Relaxed surfaces of W3SiRh2C (Fd-3m)

Miller indices refer to the conventional cell with roughly a = 11.3 Å. A slab's termination, or an adsorbate's site, needn't be the most stable one. Unless it was free, the lattice is the bulk crystal's, which may come from another functional.

A (111) slab (8 C, 16 Rh, 8 Si and 24 W atoms), relaxed in r2SCAN with the first 28 atoms held:
56
Lattice="8.037 0 0 -4.0185 6.9603 0 0 0 27.0357" pbc="T T F"
C 2.009 3.48 6.406
Si 4.088 0.04 6.461
Si 7.967 0.04 6.461
Si 6.028 3.399 6.461
Rh 6.028 1.16 6.738
W 0.517 2.619 7.421
W 3.501 2.619 7.421
W 2.009 5.203 7.421
Rh 2.009 0.388 7.461
Rh -0.669 5.026 7.461
Rh 4.687 5.026 7.461
W 4.616 0.345 9.062
W 7.44 0.345 9.062
W 6.028 2.79 9.062
C 0.018 2.33 9.423
C 4.001 2.33 9.423
Si -2.009 5.8 9.388
C 2.009 5.78 9.423
W 2.009 1.774 9.787
W 0.532 4.333 9.787
W 3.487 4.333 9.787
Rh -2.009 4.246 11.312
Rh -3.356 6.578 11.312
Rh -0.663 6.578 11.312
W -0.532 2.013 11.428
W 4.55 2.013 11.428
W 2.009 6.414 11.428
Rh 2.009 3.48 11.853
Si 2.009 1.192 12.611
Si 0.027 4.624 12.611
Si 3.991 4.624 12.611
C 6.028 1.16 12.726
Rh -2.009 5.8 13.625
W 4.409 0.225 13.791
W 7.646 0.225 13.791
W 6.028 3.029 13.791
Rh 0.593 2.663 14.117
Rh 3.425 2.663 14.117
Rh 2.009 5.115 14.117
W 2.009 0.726 15.472
W -0.376 4.857 15.472
W 4.395 4.857 15.472
C 4.036 0.01 15.836
C 8.019 0.01 15.836
C 6.028 3.46 15.836
Si 2.009 3.48 15.98
W -0.578 1.987 16.495
W 4.596 1.987 16.495
W 2.009 6.467 16.495
W -2.009 4.25 17.692
W -3.352 6.575 17.692
W -0.667 6.575 17.692
Rh 2.009 1.932 17.867
Rh 0.668 4.254 17.867
Rh 3.35 4.254 17.867
Rh 6.028 1.16 18.542

A (111) slab (8 C, 16 Rh, 8 Si and 24 W atoms), relaxed in r2SCAN with the first 28 atoms held:
56
Lattice="8.037 0 0 -4.0185 6.9603 0 0 0 27.0357" pbc="T T F"
Rh 6.028 1.16 6.025
Rh 2.009 1.93 6.651
Rh 0.667 4.255 6.651
Rh 3.352 4.255 6.651
W -2.009 4.243 6.799
W -3.358 6.579 6.799
W -0.661 6.579 6.799
W -0.614 1.966 8.134
W 4.633 1.966 8.134
W 2.009 6.509 8.134
Si 2.009 3.48 8.546
C -2.009 3.512 8.646
C -3.991 6.944 8.646
C -0.027 6.944 8.646
W 2.009 0.712 9.05
W -0.388 4.864 9.05
W 4.407 4.864 9.05
Rh 0.663 2.703 10.484
Rh 3.356 2.703 10.484
Rh 2.009 5.035 10.484
W 4.55 0.307 10.599
W 7.505 0.307 10.599
W 6.028 2.866 10.599
Rh -2.009 5.8 11.025
Si 2.009 1.16 11.853
C 6.028 1.16 11.853
Si 0 4.64 11.853
Si 4.019 4.64 11.853
Rh 2.009 3.48 12.817
W -0.506 2.028 13.062
W 4.525 2.028 13.062
W 2.009 6.385 13.062
Rh -2.009 4.253 13.234
Rh -3.349 6.574 13.234
Rh -0.67 6.574 13.234
W 2.009 1.639 14.737
W 0.414 4.401 14.737
W 3.604 4.401 14.737
C 0.039 2.343 15.072
C 3.979 2.343 15.072
C 2.009 5.755 15.072
Si -2.009 5.8 15.172
W 4.63 0.353 15.468
W 7.426 0.353 15.468
W 6.028 2.775 15.468
Rh 2.009 0.386 17.099
W 0.513 2.616 17.075
W 3.505 2.616 17.075
Rh -0.67 5.027 17.099
Rh 4.689 5.027 17.099
W 2.009 5.208 17.075
Rh 6.028 1.16 17.788
Si 4.098 0.046 18.069
Si 7.958 0.046 18.069
Si 6.028 3.389 18.069
C 2.009 3.48 18.077

A (111) slab with N added as an adsorbate (8 C, 1 N, 16 Rh, 8 Si and 24 W atoms), relaxed in r2SCAN with the first 28 atoms held:
57
Lattice="8.037 0 0 -4.0185 6.9603 0 0 0 27.0357" pbc="T T F"
C 2.009 3.48 6.406
Si 4.088 0.04 6.461
Si 7.967 0.04 6.461
Si 6.028 3.399 6.461
Rh 6.028 1.16 6.738
W 0.517 2.619 7.421
W 3.501 2.619 7.421
W 2.009 5.203 7.421
Rh 2.009 0.388 7.461
Rh -0.669 5.026 7.461
Rh 4.687 5.026 7.461
W 4.616 0.345 9.062
W 7.44 0.345 9.062
W 6.028 2.79 9.062
C 0.018 2.33 9.423
C 4.001 2.33 9.423
Si -2.009 5.8 9.388
C 2.009 5.78 9.423
W 2.009 1.774 9.787
W 0.532 4.333 9.787
W 3.487 4.333 9.787
Rh -2.009 4.246 11.312
Rh -3.356 6.578 11.312
Rh -0.663 6.578 11.312
W -0.532 2.013 11.428
W 4.55 2.013 11.428
W 2.009 6.414 11.428
Rh 2.009 3.48 11.853
Si 2.004 1.178 12.648
Si 0.028 4.624 12.642
Si 4 4.636 12.648
C 6.057 1.143 12.708
Rh -1.974 5.78 13.622
W 7.666 0.214 13.81
W 4.468 0.306 13.84
W 5.987 2.938 13.84
Rh 3.306 2.731 14.075
Rh 0.558 2.659 14.179
Rh 1.995 5.148 14.179
W 2.001 0.654 15.534
W -0.368 4.853 15.472
W 4.453 4.9 15.534
C 7.98 0.033 15.844
C -1.948 3.489 15.863
C 0.023 6.903 15.863
Si 2.025 3.471 15.981
W 4.702 1.925 16.153
W -0.522 2.011 16.606
W 2.016 6.407 16.606
W -3.348 6.573 17.712
W -2.2 4.043 17.841
Rh 0.585 4.302 17.797
W -0.583 6.844 17.841
Rh 1.957 2.008 17.857
Rh 3.258 4.262 17.857
Rh 5.312 1.573 18.566
N -1.777 5.666 18.817

A (111) slab with N added as an adsorbate (8 C, 1 N, 16 Rh, 8 Si and 24 W atoms), relaxed in r2SCAN with the first 28 atoms held:
57
Lattice="8.037 0 0 -4.0185 6.9603 0 0 0 27.0357" pbc="T T F"
C 2.009 3.48 6.406
Si 4.088 0.04 6.461
Si 7.967 0.04 6.461
Si 6.028 3.399 6.461
Rh 6.028 1.16 6.738
W 0.517 2.619 7.421
W 3.501 2.619 7.421
W 2.009 5.203 7.421
Rh 2.009 0.388 7.461
Rh -0.669 5.026 7.461
Rh 4.687 5.026 7.461
W 4.616 0.345 9.062
W 7.44 0.345 9.062
W 6.028 2.79 9.062
C 0.018 2.33 9.423
C 4.001 2.33 9.423
Si -2.009 5.8 9.388
C 2.009 5.78 9.423
W 2.009 1.774 9.787
W 0.532 4.333 9.787
W 3.487 4.333 9.787
Rh -2.009 4.246 11.312
Rh -3.356 6.578 11.312
Rh -0.663 6.578 11.312
W -0.532 2.013 11.428
W 4.55 2.013 11.428
W 2.009 6.414 11.428
Rh 2.009 3.48 11.853
Si 1.998 1.189 12.636
Si 0.033 4.634 12.634
Si 3.985 4.627 12.625
C 6.023 1.162 12.713
Rh -2 5.759 13.621
W 4.43 0.218 13.786
W 7.607 0.234 13.802
W 6.073 3.014 13.79
Rh 3.419 2.667 14.15
Rh 0.615 2.697 14.151
Rh 2.009 5.078 14.163
W 1.993 0.699 15.427
W 4.459 4.774 15.485
W -0.448 4.937 15.645
C -1.983 3.437 15.843
C 4.028 6.898 15.806
C 3.964 0.075 15.856
Si 1.964 3.528 16.048
W -0.606 1.967 16.443
W 1.945 6.632 16.354
W 4.56 2.05 16.462
W -3.384 6.443 17.647
W -0.744 6.732 17.815
Rh 1.855 2.002 17.851
Rh 3.704 3.989 17.94
W -1.688 4.104 17.852
Rh 1.202 4.78 17.994
Rh 6.727 0.663 18.603
N -0.571 5.18 18.962

A (111) slab (8 C, 16 Rh, 8 Si and 24 W atoms), relaxed in r2SCAN with the first 28 atoms held:
56
Lattice="8.037 0 0 -4.0185 6.9603 0 0 0 27.0357" pbc="T T F"
C 2.009 3.48 6.406
Si 4.088 0.04 6.461
Si 7.967 0.04 6.461
Si 6.028 3.399 6.461
Rh 6.028 1.16 6.738
W 0.517 2.619 7.421
W 3.501 2.619 7.421
W 2.009 5.203 7.421
Rh 2.009 0.388 7.461
Rh -0.669 5.026 7.461
Rh 4.687 5.026 7.461
W 4.616 0.345 9.062
W 7.44 0.345 9.062
W 6.028 2.79 9.062
C 0.018 2.33 9.423
C 4.001 2.33 9.423
Si -2.009 5.8 9.388
C 2.009 5.78 9.423
W 2.009 1.774 9.787
W 0.532 4.333 9.787
W 3.487 4.333 9.787
Rh -2.009 4.246 11.312
Rh -3.356 6.578 11.312
Rh -0.663 6.578 11.312
W -0.532 2.013 11.428
W 4.55 2.013 11.428
W 2.009 6.414 11.428
Rh 2.009 3.48 11.853
Si 2.008 1.184 12.621
Si 0.022 4.628 12.625
Si 3.997 4.629 12.621
C 6.051 1.147 12.715
Rh -1.985 5.786 13.627
W 7.678 0.207 13.793
W 4.447 0.286 13.814
W 5.995 2.966 13.814
Rh 0.56 2.664 14.144
Rh 3.322 2.722 14.109
Rh 1.992 5.143 14.144
W 1.991 0.72 15.474
W -0.382 4.861 15.479
W 4.391 4.876 15.474
C -1.96 3.47 15.837
C 0.033 6.923 15.837
C 0 0 15.861
Si 1.988 3.492 16.007
W 4.671 1.943 16.276
W -0.541 1.941 16.543
W 2.067 6.459 16.543
W -2.032 4.164 17.719
W -3.221 6.5 17.696
W -0.604 6.638 17.719
Rh 2.042 1.94 17.857
Rh 3.359 4.222 17.857
Rh 0.627 4.278 17.898
Rh 5.419 1.512 18.552

A (111) slab with O added as an adsorbate (8 C, 1 O, 16 Rh, 8 Si and 24 W atoms), relaxed in r2SCAN with the first 28 atoms held:
57
Lattice="8.037 0 0 -4.0185 6.9603 0 0 0 27.0357" pbc="T T F"
C 2.009 3.48 6.406
Si 4.088 0.04 6.461
Si 7.967 0.04 6.461
Si 6.028 3.399 6.461
Rh 6.028 1.16 6.738
W 0.517 2.619 7.421
W 3.501 2.619 7.421
W 2.009 5.203 7.421
Rh 2.009 0.388 7.461
Rh -0.669 5.026 7.461
Rh 4.687 5.026 7.461
W 4.616 0.345 9.062
W 7.44 0.345 9.062
W 6.028 2.79 9.062
C 0.018 2.33 9.423
C 4.001 2.33 9.423
Si -2.009 5.8 9.388
C 2.009 5.78 9.423
W 2.009 1.774 9.787
W 0.532 4.333 9.787
W 3.487 4.333 9.787
Rh -2.009 4.246 11.312
Rh -3.356 6.578 11.312
Rh -0.663 6.578 11.312
W -0.532 2.013 11.428
W 4.55 2.013 11.428
W 2.009 6.414 11.428
Rh 2.009 3.48 11.853
Si 2.011 1.182 12.628
Si 0.02 4.63 12.627
Si 4.002 4.631 12.621
C 6.003 1.144 12.717
Rh -2.017 5.793 13.637
W 4.401 0.221 13.827
W 7.622 0.293 13.833
W 6.073 2.974 13.825
Rh 0.671 2.707 14.123
Rh 3.458 2.662 14.122
Rh 2.025 5.142 14.115
W 2.009 0.712 15.511
W -0.386 4.866 15.511
W 4.396 4.868 15.454
C 5.978 3.5 15.819
C 3.986 6.923 15.836
C 4.077 0.037 15.877
Si 1.989 3.456 15.948
W -0.814 1.864 16.299
W 4.449 2.112 16.588
W 2.028 6.202 16.604
W -1.971 4.289 17.688
W -3.377 6.62 17.717
Rh 1.936 1.93 17.817
Rh 0.643 4.153 17.827
W -0.323 6.769 17.837
Rh 3.322 4.205 17.863
Rh 5.957 1.034 18.492
O -1.88 5.914 18.914

A (111) slab with O added as an adsorbate (8 C, 1 O, 16 Rh, 8 Si and 24 W atoms), relaxed in r2SCAN with the first 28 atoms held:
57
Lattice="8.037 0 0 -4.0185 6.9603 0 0 0 27.0357" pbc="T T F"
C 2.009 3.48 6.406
Si 4.088 0.04 6.461
Si 7.967 0.04 6.461
Si 6.028 3.399 6.461
Rh 6.028 1.16 6.738
W 0.517 2.619 7.421
W 3.501 2.619 7.421
W 2.009 5.203 7.421
Rh 2.009 0.388 7.461
Rh -0.669 5.026 7.461
Rh 4.687 5.026 7.461
W 4.616 0.345 9.062
W 7.44 0.345 9.062
W 6.028 2.79 9.062
C 0.018 2.33 9.423
C 4.001 2.33 9.423
Si -2.009 5.8 9.388
C 2.009 5.78 9.423
W 2.009 1.774 9.787
W 0.532 4.333 9.787
W 3.487 4.333 9.787
Rh -2.009 4.246 11.312
Rh -3.356 6.578 11.312
Rh -0.663 6.578 11.312
W -0.532 2.013 11.428
W 4.55 2.013 11.428
W 2.009 6.414 11.428
Rh 2.009 3.48 11.853
Si 2.008 1.19 12.623
Si 0.03 4.623 12.62
Si 3.991 4.627 12.623
C 6.023 1.163 12.713
Rh -2.01 5.801 13.62
W 4.427 0.212 13.788
W 7.612 0.245 13.803
W 6.048 3.021 13.787
Rh 0.617 2.669 14.145
Rh 3.436 2.656 14.142
Rh 2.016 5.09 14.146
W 2.016 0.698 15.48
W -0.385 4.862 15.487
W 4.421 4.865 15.48
C 3.976 0.007 15.825
C 7.985 0.03 15.818
C 6 3.513 15.825
Si 2.036 3.464 15.995
W 4.605 1.981 16.441
W -0.664 2.042 16.473
W 1.919 6.517 16.471
W -3.377 6.589 17.634
W -1.966 4.198 17.782
Rh 0.795 4.186 17.82
W -0.603 6.569 17.781
Rh 2.192 1.856 17.881
Rh 3.511 4.132 17.88
Rh 6.671 0.789 18.607
O -0.877 5.15 19.099

A (111) slab with O added as an adsorbate (8 C, 1 O, 16 Rh, 8 Si and 24 W atoms), relaxed in r2SCAN with the first 28 atoms held:
57
Lattice="8.037 0 0 -4.0185 6.9603 0 0 0 27.0357" pbc="T T F"
C 2.009 3.48 6.406
Si 4.088 0.04 6.461
Si 7.967 0.04 6.461
Si 6.028 3.399 6.461
Rh 6.028 1.16 6.738
W 0.517 2.619 7.421
W 3.501 2.619 7.421
W 2.009 5.203 7.421
Rh 2.009 0.388 7.461
Rh -0.669 5.026 7.461
Rh 4.687 5.026 7.461
W 4.616 0.345 9.062
W 7.44 0.345 9.062
W 6.028 2.79 9.062
C 0.018 2.33 9.423
C 4.001 2.33 9.423
Si -2.009 5.8 9.388
C 2.009 5.78 9.423
W 2.009 1.774 9.787
W 0.532 4.333 9.787
W 3.487 4.333 9.787
Rh -2.009 4.246 11.312
Rh -3.356 6.578 11.312
Rh -0.663 6.578 11.312
W -0.532 2.013 11.428
W 4.55 2.013 11.428
W 2.009 6.414 11.428
Rh 2.009 3.48 11.853
Si 2.009 1.182 12.619
Si 0.019 4.628 12.632
Si 3.999 4.628 12.632
C 6.028 1.183 12.712
Rh -2.009 5.816 13.621
W 4.496 0.22 13.833
W 7.559 0.22 13.833
W 6.028 3.04 13.808
Rh 0.578 2.625 14.129
Rh 3.44 2.625 14.129
Rh 2.009 5.001 14.132
W 2.009 0.699 15.44
W -0.402 4.836 15.498
W 4.421 4.836 15.498
C 0.023 0.052 15.847
C 3.995 0.052 15.847
C -2.009 3.495 15.907
Si 2.009 3.475 15.993
W 2.009 6.688 16.3
W -0.523 2.105 16.538
W 4.542 2.105 16.538
W -3.332 6.55 17.672
W -0.686 6.55 17.672
Rh 0.687 4.344 17.847
Rh 3.332 4.344 17.847
Rh 2.009 1.964 17.877
W -2.009 4.009 18.103
Rh 6.028 1.098 18.474
O -2.009 3.491 19.755

A (111) slab (8 C, 16 Rh, 8 Si and 24 W atoms), relaxed in r2SCAN with the first 28 atoms held:
56
Lattice="8.037 0 0 -4.0185 6.9603 0 0 0 27.0357" pbc="T T F"
C 2.009 3.48 6.406
Si 4.088 0.04 6.461
Si 7.967 0.04 6.461
Si 6.028 3.399 6.461
Rh 6.028 1.16 6.738
W 0.517 2.619 7.421
W 3.501 2.619 7.421
W 2.009 5.203 7.421
Rh 2.009 0.388 7.461
Rh -0.669 5.026 7.461
Rh 4.687 5.026 7.461
W 4.616 0.345 9.062
W 7.44 0.345 9.062
W 6.028 2.79 9.062
C 0.018 2.33 9.423
C 4.001 2.33 9.423
Si -2.009 5.8 9.388
C 2.009 5.78 9.423
W 2.009 1.774 9.787
W 0.532 4.333 9.787
W 3.487 4.333 9.787
Rh -2.009 4.246 11.312
Rh -3.356 6.578 11.312
Rh -0.663 6.578 11.312
W -0.532 2.013 11.428
W 4.55 2.013 11.428
W 2.009 6.414 11.428
Rh 2.009 3.48 11.853
Si 2.009 1.187 12.615
Si 0.025 4.62 12.608
Si 3.993 4.62 12.608
C 6.028 1.153 12.728
Rh -2.009 5.791 13.619
W 4.4 0.231 13.797
W 7.655 0.233 13.798
W 6.029 3.015 13.81
Rh 0.597 2.664 14.121
Rh 3.424 2.664 14.119
Rh 2.011 5.132 14.108
W -0.354 4.876 15.443
W 4.375 4.875 15.444
W 2.011 0.705 15.496
C 4.085 0.02 15.844
C 7.972 0.018 15.843
C -2.009 3.553 15.841
Si 2.012 3.385 15.966
W -0.673 1.987 16.458
W 4.685 1.992 16.461
W 2.007 6.147 16.622
W -2.008 4.422 17.678
W -3.445 6.626 17.71
W -0.571 6.625 17.711
Rh 0.656 4.134 17.841
Rh 3.363 4.136 17.844
Rh 2.011 1.838 17.896
Rh 6.038 0.858 18.505

A (111) slab with N added as an adsorbate (8 C, 1 N, 16 Rh, 8 Si and 24 W atoms), relaxed in r2SCAN with the first 28 atoms held:
57
Lattice="8.037 0 0 -4.0185 6.9603 0 0 0 27.0357" pbc="T T F"
C 2.009 3.48 6.406
Si 4.088 0.04 6.461
Si 7.967 0.04 6.461
Si 6.028 3.399 6.461
Rh 6.028 1.16 6.738
W 0.517 2.619 7.421
W 3.501 2.619 7.421
W 2.009 5.203 7.421
Rh 2.009 0.388 7.461
Rh -0.669 5.026 7.461
Rh 4.687 5.026 7.461
W 4.616 0.345 9.062
W 7.44 0.345 9.062
W 6.028 2.79 9.062
C 0.018 2.33 9.423
C 4.001 2.33 9.423
Si -2.009 5.8 9.388
C 2.009 5.78 9.423
W 2.009 1.774 9.787
W 0.532 4.333 9.787
W 3.487 4.333 9.787
Rh -2.009 4.246 11.312
Rh -3.356 6.578 11.312
Rh -0.663 6.578 11.312
W -0.532 2.013 11.428
W 4.55 2.013 11.428
W 2.009 6.414 11.428
Rh 2.009 3.48 11.853
Si 2.009 1.186 12.628
Si 0.025 4.628 12.622
Si 3.994 4.628 12.623
C 6.028 1.142 12.722
Rh -2.009 5.773 13.629
W 4.404 0.237 13.816
W 7.651 0.237 13.817
W 6.027 2.993 13.803
Rh 0.601 2.677 14.121
Rh 3.416 2.677 14.122
Rh 2.01 5.143 14.11
W 2.01 0.707 15.472
W -0.379 4.888 15.503
W 4.402 4.887 15.507
C -2.006 3.53 15.803
C 4.098 0.012 15.863
C 7.961 0.013 15.863
Si 2.011 3.417 15.931
W -0.654 1.979 16.448
W 4.681 1.978 16.445
W 2.013 6.06 16.639
W -2.008 4.353 17.704
Rh 2.012 1.827 17.751
Rh 0.645 4.036 17.83
Rh 3.376 4.036 17.83
W -3.637 6.691 17.825
W -0.38 6.69 17.825
Rh 6.026 0.852 18.536
N -2.006 5.982 18.786

A (111) slab with N added as an adsorbate (8 C, 1 N, 16 Rh, 8 Si and 24 W atoms), relaxed in r2SCAN with the first 28 atoms held:
57
Lattice="8.037 0 0 -4.0185 6.9603 0 0 0 27.0357" pbc="T T F"
C 2.009 3.48 6.406
Si 4.088 0.04 6.461
Si 7.967 0.04 6.461
Si 6.028 3.399 6.461
Rh 6.028 1.16 6.738
W 0.517 2.619 7.421
W 3.501 2.619 7.421
W 2.009 5.203 7.421
Rh 2.009 0.388 7.461
Rh -0.669 5.026 7.461
Rh 4.687 5.026 7.461
W 4.616 0.345 9.062
W 7.44 0.345 9.062
W 6.028 2.79 9.062
C 0.018 2.33 9.423
C 4.001 2.33 9.423
Si -2.009 5.8 9.388
C 2.009 5.78 9.423
W 2.009 1.774 9.787
W 0.532 4.333 9.787
W 3.487 4.333 9.787
Rh -2.009 4.246 11.312
Rh -3.356 6.578 11.312
Rh -0.663 6.578 11.312
W -0.532 2.013 11.428
W 4.55 2.013 11.428
W 2.009 6.414 11.428
Rh 2.009 3.48 11.853
Si 2.008 1.186 12.631
Si 0.02 4.625 12.633
Si 4.004 4.63 12.632
C 6.014 1.153 12.712
Rh -2.041 5.786 13.623
W 4.396 0.217 13.775
W 7.605 0.293 13.851
W 6.068 2.961 13.85
Rh 0.683 2.713 14.131
Rh 3.473 2.68 14.124
Rh 2.049 5.146 14.121
W 2.02 0.708 15.483
W -0.388 4.877 15.481
W 4.448 4.885 15.534
C 4.078 0.034 15.821
C 6.001 3.51 15.873
C 4.034 6.918 15.87
Si 2.003 3.482 15.973
W -0.785 1.864 16.274
W 4.49 2.048 16.529
W 2.011 6.353 16.524
W -0.582 6.627 17.683
W -1.929 4.225 17.805
W -3.345 6.645 17.806
Rh 1.936 1.928 17.87
Rh 0.642 4.207 17.876
Rh 3.316 4.208 17.934
Rh 5.935 1.104 18.488
N 4.839 5.109 18.949
